Relaxed crystal structures

LiVO2(OH)2 (C2), relaxed in r2SCAN+rVV10:
{"group": "C2", "cell": {"a": 4.375, "b": 8.955, "c": 4.425, "beta": 89.02}, "sites": [["V", "2a", 0, 0, 0], ["Li", "2b", 0, 0.496, 0.5], ["O", "4c", 0.2339, 0.1099, 0.2349], ["O", "4c", 0.2806, 0.3922, 0.2193], ["H", "4c", 0.2541, 0.2228, 0.2209]]}

LiVO2(OH)2 (P1), relaxed in r2SCAN+rVV10:
{"group": "P1", "cell": {"a": 4.399, "b": 4.413, "c": 4.717, "alpha": 81.65, "beta": 69.85, "gamma": 88.97}, "sites": [["V", "1a", 0, 0, 0], ["Li", "1a", 0.5088, 0.5022, 0.9845], ["O", "1a", 0.1667, 0.1957, 0.2208], ["O", "1a", 0.6867, 0.7233, 0.2325], ["O", "1a", 0.2923, 0.8146, 0.7795], ["O", "1a", 0.8574, 0.2525, 0.7837], ["H", "1a", 0.0272, 0.2386, 0.4294], ["H", "1a", 0.5178, 0.7876, 0.4136]]}

LiVO2(OH)2 (C2/c), relaxed in r2SCAN+rVV10:
{"group": "C2/c", "cell": {"a": 10.253, "b": 5.942, "c": 5.064, "beta": 114.31}, "sites": [["V", "4e", 0, 0.1779, 0.25], ["Li", "4e", 0, 0.6344, 0.25], ["O", "8f", 0.1153, 0.3533, 0.2081], ["O", "8f", 0.1049, 0.8883, 0.155], ["H", "8f", 0.2097, 0.8832, 0.2198]]}

LiVO2(OH)2 (P21), relaxed in r2SCAN+rVV10:
{"group": "P2_1", "cell": {"a": 5.819, "b": 4.466, "c": 5.873, "beta": 79.18}, "sites": [["V", "2a", 0.8064, 0.25, 0.1571], ["Li", "2a", 0.3254, 0.2972, 0.1548], ["O", "2a", 0.8692, 0.8942, 0.0995], ["O", "2a", 0.3265, 0.8802, 0.0477], ["O", "2a", 0.0057, 0.3743, 0.3542], ["O", "2a", 0.538, 0.245, 0.3797], ["H", "2a", -0.0065, 0.5709, 0.4304], ["H", "2a", 0.5165, 0.0614, 0.4773]]}

LiVO3·H2O (P21/m), relaxed in r2SCAN+rVV10:
{"group": "P2_1/m", "cell": {"a": 6.327, "b": 3.627, "c": 6.401, "beta": 102.92}, "sites": [["Li", "2e", 0.058, 0.25, 0.3062], ["V", "2e", 0.6448, 0.25, 0.388], ["O", "2e", 0.2921, 0.25, 0.1434], ["O", "2e", 0.4326, 0.25, 0.5992], ["O", "2e", 0.7432, 0.25, 0.1648], ["O", "2e", 0.8693, 0.25, 0.5773], ["H", "4f", 0.2896, 0.0402, 0.0448]]}

MgV2O6·2H2O (C2/m), relaxed in r2SCAN+rVV10:
{"group": "C2/m", "cell": {"a": 12.946, "b": 3.454, "c": 6.604, "beta": 75.9}, "sites": [["Mg", "2a", 0, 0, 0], ["V", "4i", 0.6791, 0, 0.1945], ["O", "4i", 0.2244, 0, 0.1328], ["O", "4i", 0.648, 0, 0.4503], ["O", "4i", 0.5621, 0, 0.1258], ["O", "4i", 0.8689, 0, 0.2464], ["H", "8j", 0.8645, 0.2177, 0.3458]]}

AlV2O6F·2H2O (C2/m), relaxed in r2SCAN+rVV10:
{"group": "C2/m", "cell": {"a": 15.103, "b": 3.632, "c": 7.363, "beta": 129.44}, "sites": [["Al", "2a", 0, 0, 0], ["F", "2b", 0, 0.5, 0], ["V", "4i", 0.2555, 0, 0.1765], ["O", "4i", 0.2637, 0, 0.9198], ["O", "4i", 0.3837, 0, 0.4327], ["O", "4i", 0.1589, 0, 0.2185], ["O", "4i", -0.0085, 0, 0.2482], ["H", "8j", 0.0324, 0.2108, 0.3584]]}

MgV2O4(OH)4 (C2), relaxed in r2SCAN+rVV10:
{"group": "C2", "cell": {"a": 10.229, "b": 6.101, "c": 5.061, "beta": 113.67}, "sites": [["Mg", "2a", 0, 0.634, 0], ["V", "2a", 0, 0.187, 0], ["V", "2b", 0, 0.8394, 0.5], ["O", "4c", 0.1198, 0.3632, 0.9823], ["O", "4c", 0.1136, 0.6727, 0.4409], ["O", "4c", 0.1084, 0.8912, 0.9087], ["O", "4c", 0.1007, 0.1085, 0.3913], ["H", "4c", 0.2134, 0.8871, 0.9689], ["H", "4c", 0.2047, 0.1255, 0.4629]]}

CuVO2(OH)2 (C2/c), relaxed in r2SCAN+rVV10:
{"group": "C2/c", "cell": {"a": 10.007, "b": 6.31, "c": 5.025, "beta": 113.09}, "sites": [["V", "4e", 0, 0.1632, 0.25], ["Cu", "4e", 0, 0.6315, 0.25], ["O", "8f", 0.1089, 0.3477, 0.1661], ["O", "8f", 0.1111, 0.9047, 0.1551], ["H", "8f", 0.219, 0.8933, 0.2282]]}

AgVO2(OH)2 (C2/c), relaxed in r2SCAN+rVV10:
{"group": "C2/c", "cell": {"a": 9.8, "b": 6.988, "c": 5.136, "beta": 107.42}, "sites": [["V", "4e", 0, 0.1504, 0.25], ["Ag", "4e", 0, 0.606, 0.25], ["O", "8f", 0.1268, 0.2991, 0.2124], ["O", "8f", 0.1028, 0.913, 0.1211], ["H", "8f", 0.2056, 0.8815, 0.1849]]}
